Relaxed point defects in Nb2O5 (C2/m)

Each is one defect in a periodic cell, named by the atoms that it adds and removes. Nearby atoms may have rearranged, and its site needn't be the most stable one. Unless it was free, the lattice is the bulk crystal's, which may come from another functional.

Si in place of one O atom (Nb48O119Si, charge +3, atomic moments summing to 0.9 μB), loosely relaxed in r2SCAN:
168
Lattice="0 11.3991 0 -14.3761 5.6996 0.0047 4.2024 5.6996 14.4938" pbc="T T T"
O -2.996 1.898 0.793
O -0.984 3.83 0.808
O -7.051 5.701 0.841
O -3.057 5.7 0.763
O -0.984 7.57 0.808
O -2.996 9.503 0.793
O -1.017 11.399 0.777
O -7.13 9.497 0.885
O -7.13 13.304 0.884
O -11.414 5.699 1.044
O -9.047 7.575 1.138
O -11.409 9.498 1.097
O -11.41 13.301 1.097
O -9.047 15.226 1.137
O -9.041 11.401 1.167
O -5.008 3.785 1.35
O -13.131 7.608 1.299
O -5.008 7.619 1.349
O -13.123 11.4 1.321
O -4.988 11.402 1.302
O -13.132 15.191 1.3
Nb -6.969 3.802 1.419
Nb -3.131 3.78 1.445
Nb -10.818 7.589 1.4
Nb -6.97 7.6 1.419
Nb -3.132 7.62 1.444
Nb -10.807 11.399 1.431
Nb -6.941 11.401 1.409
Nb -3.095 11.4 1.44
Nb -10.818 15.21 1.4
Nb -13.633 17.099 1.433
Nb -13.578 9.502 1.577
Nb -13.578 13.297 1.577
O -2.75 3.782 3.168
O -10.978 7.584 3.218
O -7.211 7.574 3.186
O -2.751 7.618 3.168
O -10.997 11.398 3.244
O -7.178 11.402 3.177
O -2.782 11.4 3.175
O 0.572 11.401 3.222
O -10.978 15.211 3.218
O -7.212 15.227 3.186
O 0.563 3.801 3.327
O 0.562 7.6 3.327
O -5.094 7.582 4.914
O -5.098 11.4 4.918
O -5.093 15.209 4.912
O -3.008 5.702 5.037
O -7.23 9.494 5.128
O -3.039 9.492 5.091
O -7.232 13.298 5.13
O -3.034 13.311 5.092
O -11.446 17.096 5.144
O -7.24 5.696 5.173
O 1.159 5.698 5.244
O -11.428 9.488 5.187
O 1.172 9.501 5.182
O -11.428 13.306 5.186
O 1.171 13.294 5.182
Nb -10.872 7.593 5.258
O -9.093 7.606 5.341
Nb -6.951 7.583 5.306
Nb -10.876 11.397 5.303
Nb -6.967 11.384 5.297
Nb 0.626 11.396 5.273
Nb -10.872 15.201 5.258
O -9.093 15.193 5.343
Nb -6.95 15.184 5.306
Nb -3.225 7.603 5.366
O -9.092 11.399 5.361
Nb -3.243 11.411 5.351
O -1.155 11.394 5.383
Nb -3.226 15.218 5.366
Nb 0.649 3.794 5.49
Nb 0.649 7.601 5.49
O -1.146 3.799 5.557
O -1.146 7.596 5.556
O -6.842 7.618 7.239
O -3.451 7.563 7.244
O -11.214 11.398 7.222
O -6.821 11.398 7.219
O -3.354 11.403 7.238
O 0.838 11.401 7.243
O -6.839 15.18 7.239
O -3.455 15.245 7.244
O -11.166 15.287 7.23
O -11.163 18.907 7.231
O 1.015 3.713 7.341
O 1.015 7.685 7.341
O -9.098 11.397 8.986
Nb -10.907 15.113 9.04
Nb -10.907 19.084 9.041
Nb -7.009 7.597 9.123
O -1.164 7.607 9.114
Nb -10.885 11.398 9.067
Nb -7.017 11.397 9.101
Nb 0.58 11.399 9.057
Nb -7.009 15.195 9.123
O -1.164 15.196 9.111
Nb -3.298 7.608 9.168
Nb 0.608 7.599 9.228
Nb -3.298 11.415 9.171
O -9.122 15.164 9.157
Nb -3.298 15.22 9.168
Nb 0.607 15.197 9.228
O -9.121 19.038 9.161
O 1.172 5.699 9.323
O -3.032 9.498 9.284
O -3.027 13.312 9.282
O -7.282 17.099 9.341
O -2.997 17.104 9.343
O -11.398 9.5 9.402
O -7.233 9.5 9.381
O 1.186 9.544 9.42
O -1.175 11.399 9.38
O -11.397 13.296 9.403
O -7.239 13.299 9.38
O 1.186 13.254 9.422
O -5.158 11.408 9.524
O -11.483 17.098 9.491
O -5.154 7.575 9.583
O -5.155 15.225 9.583
O -10.742 11.398 11.205
Si 2.589 11.399 11.215
O -2.965 7.618 11.276
O 0.784 7.599 11.262
O -7.372 11.4 11.304
O -3.155 11.403 11.269
O -7.348 15.222 11.323
O -2.965 15.184 11.276
O 0.783 15.202 11.262
O -11.001 15.599 11.322
O -11 18.598 11.323
O -7.348 18.978 11.323
Nb 3.509 5.7 12.976
Nb -7.045 11.4 13.04
Nb -3.22 11.401 13.047
O -1.096 11.399 12.957
Nb -6.982 15.205 13.049
Nb -6.982 18.994 13.049
Nb 0.673 7.597 13.079
O 3.033 7.619 13.101
Nb -3.152 15.195 13.05
Nb 0.673 15.202 13.079
O 3.033 15.18 13.099
Nb -3.152 19.005 13.051
Nb 3.518 9.441 13.243
O -5.155 11.398 13.22
Nb 0.674 11.399 13.179
O 2.995 11.399 13.23
Nb 3.518 13.358 13.243
O -5.105 15.189 13.175
O -5.105 19.006 13.177
O -1.094 7.577 13.364
O 1.261 9.46 13.447
O 1.261 13.34 13.447
O -1.094 15.221 13.364
O 1.308 17.099 13.405
O -2.991 9.506 13.597
O -9.109 11.4 13.647
O -2.991 13.294 13.598
O -9.076 15.174 13.649
O -3.018 17.099 13.596
O -9.076 19.022 13.649
O -7.081 13.305 13.694
O -7.07 17.098 13.718
O -7.082 20.892 13.694

Si in place of one O atom (Nb48O119Si, charge -2), loosely relaxed in r2SCAN:
168
Lattice="0 11.3991 0 -14.3761 5.6996 0.0047 4.2024 5.6996 14.4938" pbc="T T T"
O -1.22 11.393 0.665
O -3.102 1.9 0.781
O -1.074 3.854 0.768
O -3.111 5.697 0.781
O -1.083 7.524 0.766
O -3.106 9.495 0.78
O -6.966 5.699 0.88
O -7.138 9.507 0.89
O -7.123 13.289 0.891
O -11.563 9.556 1.019
O -11.57 13.229 1.016
O -8.86 7.509 1.091
O -8.836 15.268 1.089
O -4.942 3.756 1.244
O -9.152 11.405 1.212
O -13.411 7.598 1.321
O -4.954 7.632 1.261
O -13.207 11.395 1.254
O -5.088 11.395 1.34
O -13.471 15.203 1.329
Nb -6.846 3.802 1.426
Nb -3.032 3.802 1.414
Nb -6.863 7.601 1.427
Nb -3.04 7.599 1.415
Nb -10.602 7.785 1.37
Nb -3.187 11.399 1.416
Nb -10.564 14.949 1.403
Nb -13.684 9.484 1.491
Nb -10.955 11.39 1.496
Nb -7.052 11.4 1.459
Nb -13.693 13.324 1.488
Nb 0.475 11.415 1.658
Si -11.418 5.667 1.931
O -2.767 3.812 3.171
O -7.089 7.623 3.208
O -2.766 7.595 3.17
O -7.211 11.398 3.241
O -2.825 11.4 3.16
O -7.068 15.183 3.208
O 0.567 3.854 3.288
O 0.57 7.538 3.285
O -10.727 8.13 3.261
O -11.065 11.394 3.299
O -10.689 14.637 3.267
O 0.13 11.423 3.418
O -11.348 17.098 4.811
O -5.042 7.651 4.952
O -5.085 11.407 4.976
O -5.039 15.149 4.965
O -7.118 5.699 5.139
O -3.011 5.704 5.104
Nb -10.803 7.621 5.146
O -2.968 9.52 5.068
O 1.225 9.528 5.122
O -2.964 13.288 5.064
O 1.232 13.28 5.136
O 1.185 5.704 5.243
O -7.209 9.503 5.201
O -7.219 13.298 5.193
Nb -10.806 15.198 5.178
Nb -6.925 7.595 5.319
O -11.432 9.521 5.316
O -11.435 13.29 5.305
Nb -6.921 15.185 5.319
Nb 0.697 3.789 5.385
O -9.017 7.549 5.393
Nb -3.174 7.619 5.354
Nb 0.693 7.619 5.381
Nb -10.868 11.407 5.403
O -9.061 11.404 5.375
Nb -6.962 11.392 5.392
Nb -3.205 11.409 5.36
Nb 0.635 11.404 5.421
Nb -3.168 15.199 5.356
O -9.019 15.27 5.394
O -1.112 3.784 5.482
O -1.116 7.62 5.48
O -1.145 11.403 5.735
O -11.139 15.277 7.132
O -11.137 18.912 7.131
O -6.737 7.583 7.246
O -3.368 7.63 7.247
O -6.744 15.207 7.247
O -3.361 15.175 7.249
O 0.949 3.762 7.277
O 0.947 7.647 7.273
O -11.126 11.41 7.291
O -6.797 11.404 7.309
O -3.478 11.406 7.259
O 1.098 11.398 7.26
O -9.036 15.193 8.944
O -9.034 19.004 8.945
O -1.108 11.399 9.023
Nb -10.852 15.207 8.988
Nb -10.854 18.986 8.971
Nb -6.99 7.589 9.126
O -9.031 11.398 9.11
Nb 0.691 11.398 9.148
Nb -6.984 15.196 9.128
Nb -3.235 7.613 9.177
O -1.119 7.599 9.158
Nb 0.682 7.601 9.166
Nb -10.834 11.397 9.183
Nb -6.959 11.394 9.229
Nb -3.22 11.41 9.16
Nb -3.23 15.208 9.178
O -1.117 15.195 9.158
Nb 0.684 15.196 9.17
O 1.225 5.7 9.339
O -11.372 9.484 9.267
O -2.963 9.506 9.349
O 1.244 9.507 9.304
O -11.374 13.314 9.273
O -2.963 13.298 9.349
O 1.247 13.291 9.303
O -11.358 17.095 9.31
O -2.97 17.102 9.307
O -7.155 9.492 9.43
O -7.159 13.304 9.44
O -7.171 17.096 9.437
O -5.102 7.595 9.538
O -5.1 15.202 9.539
O -5.087 11.401 9.612
O 0.789 7.645 11.232
O -10.831 11.399 11.247
O 0.766 11.399 11.208
O -10.74 15.176 11.162
O 0.788 15.154 11.234
O -10.744 19.013 11.161
O -3.051 7.575 11.301
O -2.954 11.4 11.288
O -7.369 15.181 11.307
O -3.042 15.223 11.3
O -7.36 19.025 11.311
O -7.344 11.389 11.426
Nb 3.464 9.486 12.938
Nb 3.462 13.305 12.935
Nb 0.644 7.598 13.04
Nb 0.68 11.397 13.029
Nb 0.643 15.196 13.042
Nb 3.494 5.695 13.074
Nb -3.175 11.398 13.065
O 2.949 11.395 13.105
Nb -7.093 15.206 13.057
Nb -3.226 15.198 13.083
Nb -7.095 18.993 13.062
Nb -3.227 19 13.085
O 2.928 7.597 13.16
Nb -7.03 11.392 13.195
O -5.112 11.39 13.183
O -5.172 15.173 13.231
O 2.925 15.195 13.158
O -5.172 19.027 13.248
O -1.137 7.58 13.297
O -1.09 11.399 13.297
O -1.138 15.212 13.302
O 1.232 9.5 13.391
O 1.228 13.293 13.39
O 1.13 17.097 13.36
O -2.962 9.496 13.575
O -2.972 13.301 13.578
O -9.147 15.166 13.597
O -7.104 17.099 13.636
O -3.08 17.098 13.624
O -9.148 19.031 13.597
O -9.118 11.397 13.662
O -7.051 13.319 13.76
O -7.053 20.873 13.794

Ru in place of one Nb atom (Nb47O120Ru, charge -3), loosely relaxed in r2SCAN:
168
Lattice="0 11.3991 0 -14.3761 5.6996 0.0047 4.2024 5.6996 14.4938" pbc="T T T"
O -3.105 1.888 0.818
O -1.069 3.78 0.847
O -3.073 5.7 0.826
O -1.067 7.624 0.848
O -3.105 9.511 0.816
O -7.149 5.7 0.891
O -7.178 9.506 0.899
O -1.048 11.398 0.857
O -7.179 13.293 0.901
O -11.399 5.7 1.06
O -11.425 9.503 1.054
O -11.422 13.297 1.056
O -9.085 7.604 1.162
O -9.084 11.399 1.162
O -9.085 15.201 1.163
O -5.066 3.797 1.336
O -13.132 7.604 1.305
O -5.066 7.606 1.336
O -13.151 11.401 1.299
O -13.131 15.198 1.306
Nb -7.001 3.795 1.419
Nb -3.155 3.795 1.406
Nb -10.863 7.603 1.426
Nb -7 7.603 1.418
Nb -3.154 7.604 1.405
Nb -10.86 11.399 1.43
Nb -6.978 11.399 1.432
O -5.045 11.399 1.354
Nb -3.121 11.398 1.445
Nb -10.862 15.196 1.426
Nb -13.675 9.498 1.469
Nb -13.674 13.304 1.47
Nb -13.656 17.1 1.511
O -2.823 7.608 3.149
O -2.824 3.789 3.15
O -10.982 7.596 3.238
O -7.225 7.601 3.2
O -10.981 11.398 3.236
O -7.208 11.399 3.206
O -2.799 11.397 3.183
O -10.982 15.202 3.238
O -7.223 15.199 3.2
O 0.564 3.8 3.257
O 0.566 7.602 3.258
O 0.584 11.402 3.281
O -5.086 7.588 4.909
O -5.071 11.4 4.939
O -5.086 15.212 4.914
O -3.006 5.699 5.042
O -11.411 9.501 5.139
O -3.034 9.491 5.094
O -11.412 13.298 5.14
O -3.033 13.307 5.093
O -7.221 5.7 5.162
O 1.197 5.701 5.157
O -7.206 9.497 5.171
O 1.199 9.494 5.198
O -7.205 13.301 5.169
O 1.2 13.307 5.197
O -11.418 17.099 5.169
Nb -10.87 7.603 5.318
O -9.07 7.603 5.35
Nb -6.95 7.596 5.309
Nb -3.208 7.596 5.345
Nb -10.855 11.401 5.334
O -9.06 11.402 5.346
Nb -6.915 11.395 5.339
Nb -10.87 15.197 5.318
O -9.071 15.2 5.349
Nb -6.951 15.193 5.311
Nb -3.207 15.203 5.345
Nb 0.669 3.799 5.399
Nb 0.668 7.603 5.399
Nb -3.173 11.399 5.416
O -1.142 3.795 5.475
O -1.143 7.604 5.475
O -1.14 11.399 5.5
Nb 0.689 11.401 5.543
O -3.419 7.549 7.234
O -6.78 7.586 7.238
O -11.135 11.397 7.219
O -6.781 11.401 7.249
O -11.147 15.192 7.216
O -6.784 15.212 7.239
O -3.418 15.247 7.235
O -11.148 19.004 7.217
O 0.988 3.827 7.257
O 0.986 7.573 7.257
O -3.384 11.399 7.26
O 0.952 11.403 7.34
O -9.021 11.401 9.006
O -9.048 15.206 9.008
O -9.046 18.992 9.003
Nb -6.975 7.595 9.13
O -1.113 7.615 9.104
Nb -10.81 11.398 9.116
Nb -10.853 15.195 9.1
Nb -6.976 15.2 9.132
O -1.112 15.178 9.102
Nb -10.851 19 9.099
Nb -3.23 7.591 9.162
Nb 0.685 7.598 9.18
Nb -6.906 11.397 9.176
Nb -3.108 11.405 9.239
O -1.101 11.395 9.152
Nb -3.23 15.218 9.163
Nb 0.686 15.198 9.181
O 1.259 5.699 9.298
O -11.344 9.503 9.31
O -2.987 9.475 9.282
O 1.268 9.467 9.328
O -11.345 13.293 9.308
O -2.986 13.324 9.286
O 1.269 13.332 9.333
O -11.377 17.098 9.324
O -7.155 9.489 9.393
O -7.153 13.308 9.394
O -7.186 17.099 9.42
O -2.913 17.099 9.357
O -5.064 11.397 9.518
Nb 0.71 11.399 9.469
O -5.101 7.558 9.555
O -5.1 15.239 9.552
O 0.782 7.543 11.23
O -10.727 11.401 11.22
O -2.943 11.395 11.247
O -10.778 15.205 11.216
O 0.78 15.257 11.229
O -10.765 18.991 11.215
O -2.999 7.618 11.283
O -7.302 11.399 11.31
O 0.765 11.397 11.305
O -7.399 15.184 11.313
O -3 15.18 11.283
O -7.398 19.014 11.313
Nb 3.517 5.7 13.021
Nb 3.416 9.492 13.003
Nb 3.424 13.311 13.002
Nb 0.652 7.587 13.052
Nb -6.888 11.398 13.053
O -5.068 11.397 13.122
Nb -2.86 11.399 13.088
Nb -7.078 15.193 13.057
O -5.174 15.23 13.144
Nb -3.211 15.194 13.065
Nb 0.651 15.208 13.052
Nb -7.075 19.003 13.057
O -5.171 18.969 13.147
Nb -3.209 19.003 13.065
O 2.965 7.581 13.198
Ru 0.886 11.397 13.234
O 2.963 15.217 13.193
O -1.133 7.572 13.333
O -1.04 11.4 13.264
O 2.988 11.404 13.266
O -1.134 15.22 13.332
O 1.23 9.42 13.423
O 1.233 13.375 13.42
O 1.248 17.098 13.465
O -3.051 9.466 13.631
O -3.054 13.331 13.63
O -3.057 17.098 13.62
O -9.113 11.4 13.661
O -7.076 13.307 13.698
O -9.171 15.189 13.651
O -7.129 17.099 13.69
O -9.167 19.014 13.656
O -7.076 20.889 13.699

Ru in place of one Nb atom (Nb47O120Ru, charge -1, atomic moments summing to 1.9 μB), loosely relaxed in r2SCAN:
168
Lattice="0 11.3991 0 -14.3761 5.6996 0.0047 4.2024 5.6996 14.4938" pbc="T T T"
O -3.092 1.896 0.81
O -1.064 3.811 0.833
O -3.112 5.7 0.779
O -1.063 7.59 0.833
O -3.092 9.504 0.81
O -1.044 11.4 0.846
O -7.135 5.7 0.894
O -7.169 9.503 0.891
O -7.169 13.296 0.891
O -11.405 5.7 1.06
O -11.42 9.501 1.056
O -11.419 13.297 1.056
O -9.077 7.598 1.154
O -9.072 11.401 1.157
O -9.077 15.203 1.154
O -5.054 3.788 1.342
O -13.134 7.606 1.301
O -5.053 7.614 1.342
O -13.137 11.4 1.306
O -5.033 11.401 1.342
O -13.133 15.194 1.301
Nb -6.999 3.795 1.429
Nb -3.149 3.789 1.414
Nb -10.857 7.602 1.43
Nb -6.999 7.604 1.429
Nb -3.149 7.611 1.414
Nb -10.849 11.399 1.434
Nb -6.976 11.399 1.43
Nb -3.116 11.399 1.434
Nb -10.856 15.196 1.43
Nb -13.669 9.501 1.478
Nb -13.669 13.299 1.478
Nb -13.652 17.099 1.519
O -2.81 3.813 3.154
O -10.979 7.594 3.239
O -7.217 7.607 3.205
O -2.81 7.586 3.154
O -10.966 11.398 3.239
O -7.193 11.4 3.205
O -2.789 11.399 3.173
O -10.979 15.203 3.239
O -7.217 15.194 3.205
O 0.561 3.798 3.262
O 0.562 7.603 3.262
O 0.583 11.4 3.289
O -5.082 7.597 4.914
O -5.067 11.4 4.929
O -5.082 15.205 4.914
O -3.013 5.7 5.073
O -11.407 9.501 5.145
O -3.021 9.496 5.069
O -11.408 13.298 5.145
O -3.022 13.303 5.068
O -7.208 5.7 5.164
O 1.2 5.701 5.162
O -7.202 9.5 5.178
O 1.198 9.496 5.203
O -7.2 13.298 5.177
O 1.198 13.304 5.203
O -11.417 17.099 5.174
Nb -10.862 7.603 5.317
Nb -6.946 7.595 5.32
Nb -3.207 7.601 5.349
Nb -10.85 11.4 5.331
Nb -6.922 11.393 5.332
Nb -10.863 15.198 5.317
Nb -6.947 15.193 5.321
Nb -3.207 15.202 5.349
Nb 0.667 3.799 5.397
O -9.064 7.602 5.352
Nb 0.667 7.602 5.397
O -9.053 11.402 5.355
Nb -3.175 11.401 5.36
O -9.064 15.202 5.351
O -1.139 3.796 5.482
O -1.139 7.603 5.482
O -1.135 11.4 5.506
Nb 0.688 11.4 5.54
O -6.776 7.589 7.244
O -3.415 7.591 7.238
O -11.131 11.398 7.226
O -3.399 11.399 7.242
O -11.147 15.194 7.219
O -6.777 15.21 7.244
O -3.416 15.207 7.238
O -11.147 19.003 7.219
O 0.992 3.829 7.262
O 0.992 7.572 7.262
O -6.754 11.399 7.253
O 0.953 11.401 7.357
O -9.02 11.399 9.024
O -9.043 15.205 9.014
O -9.043 18.993 9.012
Nb -6.969 7.595 9.136
O -1.114 7.601 9.111
Nb -10.822 11.398 9.113
Nb -10.849 15.199 9.093
Nb -6.969 15.199 9.136
O -1.114 15.191 9.109
Nb -10.848 18.996 9.092
Nb -3.227 7.602 9.163
Nb 0.686 7.597 9.168
Nb -6.937 11.397 9.155
Nb -3.191 11.405 9.164
O -1.114 11.396 9.161
Nb -3.227 15.208 9.163
Nb 0.686 15.199 9.168
O 1.261 5.699 9.318
O -11.349 9.5 9.322
O -2.976 9.492 9.311
O 1.253 9.477 9.33
O -11.349 13.296 9.322
O -2.975 13.307 9.31
O 1.253 13.321 9.33
O -11.376 17.098 9.337
O -2.954 17.099 9.327
O -7.152 9.495 9.4
Nb 0.676 11.398 9.421
O -7.152 13.302 9.399
O -7.167 17.098 9.421
O -5.096 7.584 9.562
O -5.07 11.398 9.574
O -5.097 15.212 9.562
O 0.775 7.561 11.238
O -10.737 11.399 11.233
O -10.762 15.204 11.225
O 0.773 15.24 11.237
O -10.76 18.992 11.224
O -2.986 7.601 11.285
O -7.317 11.4 11.321
O -2.928 11.398 11.273
O 0.745 11.4 11.313
O -7.392 15.189 11.316
O -2.986 15.195 11.284
O -7.392 19.009 11.316
Nb 3.511 5.699 13.025
Nb 0.651 7.595 13.048
Nb 3.439 9.486 13.003
Nb 3.44 13.312 13.003
Nb 0.65 15.203 13.048
Nb -6.925 11.399 13.055
O -5.065 11.398 13.13
Nb -2.997 11.399 13.061
Nb -7.068 15.196 13.057
O -5.158 15.211 13.144
Nb -3.209 15.2 13.06
Nb -7.068 19.001 13.057
O -5.158 18.984 13.146
Nb -3.209 18.997 13.06
O 2.953 7.595 13.195
Ru 0.793 11.399 13.213
O 2.862 11.399 13.19
O 2.952 15.202 13.193
O -1.128 7.583 13.336
O -1.029 11.399 13.322
O -1.128 15.213 13.336
O 1.218 9.463 13.423
O 1.218 13.336 13.423
O 1.232 17.098 13.452
O -3.03 9.488 13.612
O -9.111 11.399 13.65
O -3.03 13.309 13.612
O -3.041 17.098 13.609
O -7.077 13.303 13.693
O -9.16 15.214 13.65
O -7.103 17.098 13.687
O -9.159 18.982 13.651
O -7.077 20.893 13.693

Ru in place of one Nb atom (Nb47O120Ru, charge +1), loosely relaxed in r2SCAN:
168
Lattice="0 11.3991 0 -14.3761 5.6996 0.0047 4.2024 5.6996 14.4938" pbc="T T T"
O -3.085 1.897 0.834
O -3.085 9.5 0.833
O -1.043 3.799 0.857
O -7.146 5.699 0.864
O -3.083 5.698 0.857
O -1.044 7.599 0.857
O -7.148 9.493 0.865
O -1.049 11.398 0.875
O -7.148 13.303 0.864
O -11.396 5.698 1.069
O -9.055 7.603 1.141
O -11.401 9.498 1.07
O -11.401 13.297 1.071
O -9.055 15.194 1.144
O -9.058 11.399 1.18
O -5.019 3.798 1.342
O -13.114 7.598 1.32
O -5.019 7.601 1.343
O -13.121 11.398 1.307
O -5.021 11.399 1.303
O -13.115 15.198 1.318
Nb -6.971 3.807 1.413
Nb -10.83 7.599 1.439
Nb -6.971 7.589 1.413
Nb -10.838 11.398 1.449
Nb -6.971 11.397 1.41
Nb -10.83 15.197 1.439
Nb -3.114 3.791 1.461
Nb -3.114 7.606 1.463
Nb -13.643 9.499 1.491
Nb -3.125 11.397 1.458
Nb -13.643 13.298 1.492
Nb -13.644 17.098 1.496
O -2.807 3.736 3.218
O -7.191 7.578 3.188
O -2.807 7.663 3.219
O -7.134 11.399 3.19
O -2.887 11.393 3.228
O -7.189 15.22 3.188
O 0.584 3.807 3.275
O -10.933 7.597 3.252
O 0.583 7.593 3.275
O -10.975 11.397 3.257
O 0.577 11.397 3.279
O -10.936 15.197 3.252
O -5.035 7.766 4.907
O -5.035 15.04 4.91
O -7 5.699 5.144
O -7.212 9.507 5.107
O -5.037 11.394 5.103
O -3.04 13.116 5.145
O -7.207 13.288 5.107
O -3.075 5.698 5.191
O 1.135 5.701 5.198
O -11.42 9.493 5.173
O 1.201 9.503 5.185
O -3.035 9.684 5.156
O -11.422 13.306 5.173
O 1.204 13.299 5.182
O -11.427 17.099 5.167
Nb -10.846 7.595 5.331
Nb -6.95 7.617 5.313
Nb -10.848 11.401 5.337
Nb -6.899 11.391 5.313
Ru -3.139 11.4 5.304
Nb -10.847 15.205 5.33
Nb -6.951 15.167 5.314
O -1.169 3.676 5.43
Nb 0.66 3.789 5.4
O -9.034 7.541 5.377
Nb -3.219 7.575 5.385
Nb 0.657 7.616 5.401
O -1.171 7.725 5.43
O -9.064 11.405 5.387
Nb 0.661 11.403 5.407
Nb -3.215 15.218 5.38
O -9.035 15.26 5.375
O -1.142 11.404 5.49
O -6.759 7.631 7.227
O -3.399 7.708 7.218
O -11.174 11.397 7.232
O -3.344 11.405 7.177
O -3.393 15.083 7.216
O -11.15 15.196 7.224
O -6.762 15.164 7.227
O -11.15 18.998 7.224
O 0.927 3.799 7.274
O 0.925 7.601 7.275
O -6.851 11.397 7.252
O 0.969 11.401 7.283
O -9.057 11.405 9.04
O -9.041 15.195 9.012
O -9.041 19.005 9.012
Nb -6.982 7.601 9.121
Nb -10.852 11.4 9.107
Nb -6.973 11.393 9.136
Nb -3.22 11.415 9.071
O -1.106 11.398 9.145
Nb -10.845 15.197 9.107
Nb -6.982 15.186 9.123
O -2.98 17.102 9.073
Nb -10.845 19 9.108
Nb -3.237 7.619 9.224
O -1.117 7.592 9.193
Nb 0.677 7.6 9.192
Nb 0.688 11.399 9.183
Nb -3.236 15.211 9.216
O -1.116 15.204 9.191
Nb 0.678 15.199 9.192
O -11.376 9.496 9.32
O -2.959 9.499 9.252
O 1.241 9.499 9.347
O -11.377 13.302 9.32
O -2.959 13.306 9.262
O 1.242 13.301 9.348
O -11.362 17.098 9.322
O 1.227 5.7 9.351
O -7.16 9.492 9.424
O -7.154 13.305 9.423
O -7.161 17.098 9.367
O -5.095 11.399 9.477
O -5.098 7.59 9.57
O -5.097 15.216 9.565
O -10.773 11.397 11.243
O -3.016 11.395 11.235
O -10.754 15.197 11.237
O -10.753 18.997 11.237
O -2.98 7.538 11.272
O 0.813 7.603 11.272
O -7.371 11.4 11.326
O 0.806 11.399 11.273
O -7.379 15.219 11.313
O 0.813 15.196 11.272
O -2.981 15.261 11.27
O -7.38 18.978 11.314
Nb 3.473 5.697 13.026
Nb 3.475 9.497 13.021
Nb -3.202 11.398 13.012
Nb 3.474 13.296 13.021
Nb 0.665 7.598 13.076
Nb -7.053 11.398 13.064
Nb 0.664 11.398 13.076
Nb -7.06 15.201 13.054
O -5.141 15.199 13.143
Nb -3.207 15.201 13.064
Nb 0.666 15.198 13.075
Nb -7.063 18.994 13.054
O -5.142 18.992 13.143
Nb -3.209 18.995 13.068
O 2.953 7.599 13.216
O -5.143 11.396 13.156
O 2.95 11.397 13.212
O 2.952 15.194 13.216
O -1.116 7.595 13.328
O -1.12 11.396 13.32
O -1.116 15.197 13.328
O 1.229 9.499 13.466
O 1.229 13.297 13.465
O 1.23 17.097 13.464
O -3.025 9.495 13.569
O -3.024 13.3 13.566
O -3.03 17.097 13.607
O -9.132 11.397 13.673
O -7.084 13.303 13.69
O -9.128 15.199 13.665
O -7.078 17.097 13.697
O -9.129 18.994 13.666
O -7.084 20.891 13.69
